Relaxed surfaces of PdMg2 (P6222)

Miller indices refer to the conventional cell with roughly a = 5.0 Å, c = 7.2 Å. A slab's termination, or an adsorbate's site, needn't be the most stable one. Unless it was free, the lattice is the bulk crystal's, which may come from another functional.

A (0001) slab (12 Mg and 6 Pd atoms), relaxed in r2SCAN:
18
Lattice="4.997 0 0 -2.4985 4.3275 0 0 0 26.3373" pbc="T T F"
Mg 3.751 0.763 7.043
Mg -1.253 3.565 7.043
Pd 1.249 2.164 7.36
Mg 1.298 0.726 9.561
Pd -1.249 2.164 9.565
Mg 1.2 3.601 9.561
Pd 2.498 0 11.968
Mg -0.001 1.5 11.964
Mg 2.499 2.827 11.964
Mg 3.698 0.751 14.373
Pd 1.249 2.164 14.369
Mg -1.2 3.577 14.373
Mg 1.278 0.761 16.776
Pd -1.249 2.164 16.772
Mg 1.221 3.566 16.776
Pd 2.498 0 18.978
Mg -0.038 1.46 19.295
Mg 2.536 2.867 19.295

A (10-11) slab (18 Mg and 9 Pd atoms), relaxed in r2SCAN:
27
Lattice="4.997 0 0 2.4985 8.4093 0 0 0 25.4022" pbc="T T F"
Mg 3.305 8.367 7.328
Mg 6.162 5.289 7.636
Mg 3.181 1.898 8.04
Pd 5.933 7.722 8.421
Mg 3.727 6.396 9.341
Pd 2.568 4.041 9.364
Pd 1.29 0.889 9.806
Mg 5.025 3.309 10.093
Mg 3.818 0.379 10.787
Mg 6.263 5.902 10.903
Mg 2.466 2.706 11.556
Pd 3.763 5.014 12.03
Mg 3.702 7.726 12.008
Pd 5.03 1.895 12.701
Mg 6.2 4.473 13.394
Pd 6.262 7.185 13.372
Mg 2.466 1.083 13.846
Mg 3.764 6.297 14.499
Mg 3.818 3.411 14.616
Mg 5.025 0.48 15.309
Pd 1.29 2.901 15.596
Pd 5.066 8.158 16.038
Mg 6.226 5.802 16.061
Pd 3.434 4.477 16.981
Mg 3.181 1.891 17.363
Mg 3.664 6.91 17.766
Mg 5.803 3.832 18.075

A (11-21) slab (30 Mg and 15 Pd atoms), relaxed in r2SCAN:
45
Lattice="8.655 0 0 4.3275 7.631 0 0 0 24.6442" pbc="T T F"
Mg 9.149 1.173 7.246
Mg 11.378 5.972 7.208
Mg 3.562 1.016 7.302
Mg 8.084 3.763 7.343
Mg 6.024 6.199 7.618
Pd 6.451 1.094 7.728
Mg 5.05 3.445 7.922
Pd 8.784 6.222 7.931
Pd 2.133 3.325 7.977
Mg 7.865 0.003 9.658
Pd 2.113 0.193 9.762
Mg 5.008 0.273 9.82
Mg 7.309 5.097 9.909
Mg 10.341 5.205 9.919
Pd 4.499 5.127 10.03
Mg 9.232 2.534 10.137
Mg 3.465 2.576 10.174
Pd 6.407 2.544 10.321
Mg 4.993 7.014 12.001
Mg 7.828 6.939 12.123
Pd 10.758 6.992 12.071
Mg 2.961 4.359 12.322
Mg 5.968 4.359 12.322
Pd 8.801 4.359 12.322
Mg 7.828 1.779 12.522
Pd 2.103 1.726 12.573
Mg 4.993 1.704 12.643
Pd 6.407 6.174 14.323
Mg 12.12 6.142 14.47
Mg 9.232 6.184 14.507
Pd 4.499 3.59 14.614
Mg 10.341 3.513 14.725
Mg 7.309 3.621 14.735
Mg 0.681 0.814 14.824
Pd 6.44 0.894 14.883
Mg 3.538 1.084 14.986
Pd 8.784 2.496 16.714
Mg 5.05 5.273 16.722
Pd 10.788 5.393 16.668
Pd 6.451 7.624 16.916
Mg 6.024 2.518 17.026
Mg 7.89 0.07 17.343
Mg 8.084 4.955 17.302
Mg 2.723 2.746 17.436
Mg 9.149 7.545 17.398

A (10-10) slab (36 Mg and 18 Pd atoms), relaxed in r2SCAN:
54
Lattice="7.2104 0 0 0 9.994 0 0 0 27.3025" pbc="T T F"
Mg 2.235 6.369 7.803
Pd 4.781 7.51 7.767
Mg 0.133 8.618 7.805
Mg 2.13 1.273 7.912
Mg 0.273 3.713 7.92
Mg 4.773 5.051 8.626
Mg 4.827 9.948 8.684
Pd 7.148 6.221 9.257
Pd 2.435 8.762 9.252
Pd 7.166 1.245 9.393
Pd 2.464 3.739 9.38
Mg 4.822 2.511 9.941
Mg 4.794 7.491 10.262
Mg 2.472 1.195 10.72
Mg 7.184 3.797 10.734
Mg 2.325 6.184 10.659
Mg 0.054 8.792 10.658
Pd 4.76 4.985 11.466
Pd 4.867 9.991 11.548
Mg 0.069 1.189 12.237
Mg 2.387 3.789 12.241
Mg 7.165 6.209 12.22
Mg 2.423 8.784 12.211
Mg 4.84 2.471 12.941
Mg 4.791 7.524 13.122
Pd 0.006 8.735 13.625
Pd 2.471 1.249 13.651
Pd 0.006 3.758 13.678
Pd 2.357 6.246 13.651
Mg 4.791 4.969 14.181
Mg 4.84 0.027 14.361
Mg 0.069 1.309 15.066
Mg 2.423 3.708 15.091
Mg 7.165 6.283 15.082
Mg 2.387 8.703 15.061
Pd 4.867 2.502 15.754
Pd 4.76 7.507 15.837
Mg 2.472 1.304 16.583
Mg 0.054 3.7 16.644
Mg 2.325 6.309 16.643
Mg 7.184 8.696 16.568
Mg 4.794 5.001 17.041
Mg 4.822 9.982 17.361
Pd 7.166 1.253 17.909
Pd 2.464 8.753 17.923
Pd 7.148 6.271 18.046
Pd 2.435 3.731 18.051
Mg 4.827 2.544 18.618
Mg 4.773 7.441 18.676
Mg 2.13 1.225 19.391
Mg 0.273 8.779 19.383
Mg 0.133 3.875 19.497
Pd 4.781 4.982 19.536
Mg 2.235 6.124 19.5

A (11-20) slab (60 Mg and 30 Pd atoms), relaxed in r2SCAN with the first 24 atoms held:
90
Lattice="8.655 0 0 0 14.4208 0 0 0 26.8124" pbc="T T F"
Pd 0 0 12.157
Mg 2.827 0 12.157
Mg 5.828 0 12.157
Pd 0 7.21 12.157
Mg 2.827 7.21 12.157
Mg 5.828 7.21 12.157
Mg 0.75 2.403 13.356
Pd 6.491 2.403 13.406
Pd 2.164 4.807 13.406
Mg 7.905 4.807 13.356
Mg 0.75 9.614 13.356
Pd 6.491 9.614 13.406
Pd 2.164 12.017 13.406
Mg 7.905 12.017 13.356
Mg 3.577 2.403 13.456
Mg 5.078 4.807 13.456
Mg 3.577 9.614 13.456
Mg 5.078 12.017 13.456
Mg 1.5 0 14.655
Pd 4.328 0 14.655
Mg 7.155 0 14.655
Mg 1.5 7.21 14.655
Pd 4.328 7.21 14.655
Mg 7.155 7.21 14.655
Mg 5.994 0.529 7.139
Mg 2.661 13.891 7.139
Pd 0 0 7.516
Mg 0.65 2.418 7.767
Mg 8.005 12.003 7.767
Mg 3.648 2.24 8.37
Mg 4.984 4.953 8.398
Mg 3.671 9.468 8.398
Mg 5.007 12.181 8.37
Mg 8.096 4.826 8.464
Mg 0.559 9.594 8.464
Pd 6.527 2.625 8.602
Pd 2.128 11.796 8.602
Pd 2.15 4.452 8.786
Pd 6.505 9.969 8.786
Mg 1.717 7.055 9.321
Mg 6.938 7.366 9.321
Mg 1.511 0.178 9.661
Mg 7.144 14.243 9.661
Pd 4.328 0 9.759
Pd 4.328 7.21 9.857
Mg 8.043 2.389 10.815
Mg 0.612 12.032 10.815
Mg 5.146 2.436 10.87
Mg 3.656 4.8 10.937
Pd 6.554 4.899 10.853
Pd 2.101 9.521 10.853
Mg 4.999 9.621 10.937
Mg 3.509 11.985 10.87
Pd 2.262 2.426 11
Mg 0.809 4.883 11.05
Mg 7.846 9.538 11.05
Pd 6.393 11.995 11
Mg 5.137 2.327 15.763
Pd 6.589 4.785 15.813
Pd 2.066 9.636 15.813
Mg 3.518 12.094 15.763
Mg 7.983 2.41 15.875
Mg 0.819 4.774 15.943
Mg 7.836 9.646 15.943
Mg 0.672 12.01 15.875
Pd 2.227 2.311 15.96
Mg 3.715 4.821 15.998
Mg 4.94 9.6 15.998
Pd 6.428 12.11 15.96
Pd 0 0 16.955
Pd 0 7.21 17.053
Mg 5.838 7.032 17.152
Mg 2.817 7.389 17.152
Mg 6.045 0.155 17.491
Mg 2.61 14.266 17.491
Pd 6.478 2.759 18.026
Pd 2.177 11.662 18.026
Pd 2.199 4.585 18.211
Pd 6.456 9.836 18.211
Mg 3.768 2.384 18.348
Mg 4.887 12.037 18.348
Mg 0.656 2.257 18.415
Mg 7.976 4.97 18.442
Mg 0.679 9.45 18.442
Mg 7.999 12.163 18.415
Mg 4.978 4.792 19.046
Mg 3.677 9.628 19.046
Pd 4.328 7.21 19.297
Mg 1.666 6.681 19.674
Mg 6.989 7.74 19.674

A (22-43) slab (60 Mg and 30 Pd atoms), relaxed in r2SCAN with the first 27 atoms held:
90
Lattice="8.655 0 0 4.3275 16.2524 0 0 0 25.4046" pbc="T T F"
Pd 10.819 8.935 11.638
Mg 7.905 8.958 11.594
Mg 5.828 11.643 11.638
Pd 8.655 11.643 11.638
Mg 11.482 11.643 11.638
Mg 5.078 14.375 11.594
Pd 10.819 14.352 11.638
Mg 5.078 8.912 11.682
Mg 7.905 14.329 11.682
Pd 2.164 0.232 12.747
Mg 7.905 0.255 12.702
Mg 2.827 2.941 12.747
Mg 5.828 2.941 12.747
Pd 8.655 2.941 12.747
Pd 2.164 5.65 12.747
Mg 5.078 5.673 12.702
Mg 5.078 0.209 12.791
Mg 7.905 5.627 12.791
Mg 3.577 7.805 13.811
Mg 9.405 13.223 13.811
Pd 6.491 7.782 13.855
Mg 9.405 7.759 13.899
Pd 4.328 10.491 13.855
Mg 7.155 10.491 13.855
Mg 10.155 10.491 13.855
Mg 3.577 13.177 13.899
Pd 6.491 13.2 13.855
Mg 11.187 14.191 6.895
Mg 3.66 0.308 7.193
Mg 0.63 0.531 7.248
Mg 5.842 14.03 7.311
Mg 5.224 11.075 7.395
Mg 4.507 7.996 7.625
Pd 11.209 11.481 7.582
Pd 6.62 0.554 7.702
Pd 8.597 14.037 7.651
Mg 8.134 3.025 7.798
Mg 2.604 5.146 7.862
Mg 7.695 7.876 8.268
Pd 2.23 2.434 8.386
Mg 5.054 2.636 8.368
Mg 5.884 5.461 8.353
Pd 8.637 5.433 8.644
Pd 10.627 7.8 8.562
Mg 9.295 10.139 9.229
Mg 7.241 12.489 9.3
Mg 3.544 9.939 9.447
Pd 4.43 12.707 9.439
Mg 12.253 15.318 9.443
Pd 6.372 9.87 9.485
Mg 10.218 12.896 9.465
Pd 6.496 15.481 9.48
Mg 9.414 15.61 9.527
Mg 0.627 1.414 10.431
Mg 3.631 6.711 10.365
Mg 3.521 1.428 10.501
Mg 7.206 3.994 10.461
Mg 1.607 4.143 10.454
Pd 6.478 1.367 10.611
Pd 4.388 4.085 10.581
Pd 6.524 6.766 10.644
Mg 9.416 6.865 10.648
Pd 4.489 1.857 14.821
Pd 6.507 4.738 14.911
Mg 5.081 15.268 14.895
Mg 3.645 4.423 15.028
Mg 9.381 4.511 14.96
Pd 10.807 15.398 14.99
Mg 7.918 15.529 14.984
Mg 1.657 1.7 15.052
Mg 7.259 2.077 15.073
Pd 2.153 6.735 15.824
Pd 8.762 9.24 15.831
Pd 10.882 12.123 15.938
Mg 5.04 11.896 16.026
Mg 4.89 6.626 16.232
Mg 6.112 9.183 16.182
Mg 7.968 6.687 16.308
Mg 2.79 9.413 16.347
Mg 8.121 11.686 16.393
Pd 6.602 13.967 16.684
Pd 8.355 0.492 16.811
Mg 5.515 0.747 17.117
Pd 3.074 2.623 17.13
Mg 9.34 14.084 17.087
Mg 5.575 3.686 17.168
Mg 12.33 14.181 17.22
Mg 2.235 0.13 17.733
Mg 9.061 2.803 17.704
Mg 2.479 5.073 17.756

A (11-22) slab (30 Mg and 15 Pd atoms), relaxed in r2SCAN:
45
Lattice="8.655 0 0 0 8.7727 0 0 0 23.3007" pbc="T T F"
Mg 0.062 0.028 6.955
Mg 4.287 3.562 6.992
Mg 6.837 5.891 7.181
Mg 0.915 3.079 7.381
Mg 1.481 6.126 7.556
Pd 6.816 3.127 7.684
Mg 3.348 8.636 7.754
Pd 4.2 6.064 7.915
Pd 6.306 8.542 7.987
Mg 8.054 1.565 9.346
Mg 5.086 1.76 9.342
Pd 2.178 1.662 9.399
Mg 2.773 4.343 9.436
Pd 8.641 4.501 9.535
Mg 5.816 4.606 9.623
Mg 7.982 7.21 9.634
Pd 2.238 7.242 9.963
Mg 5.098 7.378 9.974
Pd 6.594 0.315 11.413
Mg 3.566 0.464 11.443
Mg 0.743 0.252 11.531
Mg 1.436 3.08 11.65
Pd 4.281 3.08 11.65
Mg 7.119 3.08 11.65
Mg 0.743 5.908 11.769
Mg 3.566 5.696 11.858
Pd 6.594 5.845 11.888
Mg 5.098 7.554 13.327
Pd 2.238 7.69 13.338
Mg 5.816 1.554 13.677
Mg 7.982 7.723 13.667
Pd 8.641 1.659 13.766
Mg 2.773 1.817 13.865
Pd 2.178 4.498 13.902
Mg 5.086 4.4 13.959
Mg 8.054 4.595 13.954
Pd 6.306 6.39 15.314
Pd 4.2 0.096 15.385
Mg 3.348 6.296 15.547
Pd 6.816 3.034 15.617
Mg 1.481 0.034 15.745
Mg 0.915 3.081 15.92
Mg 6.837 0.27 16.12
Mg 4.287 2.598 16.309
Mg 0.062 6.132 16.346
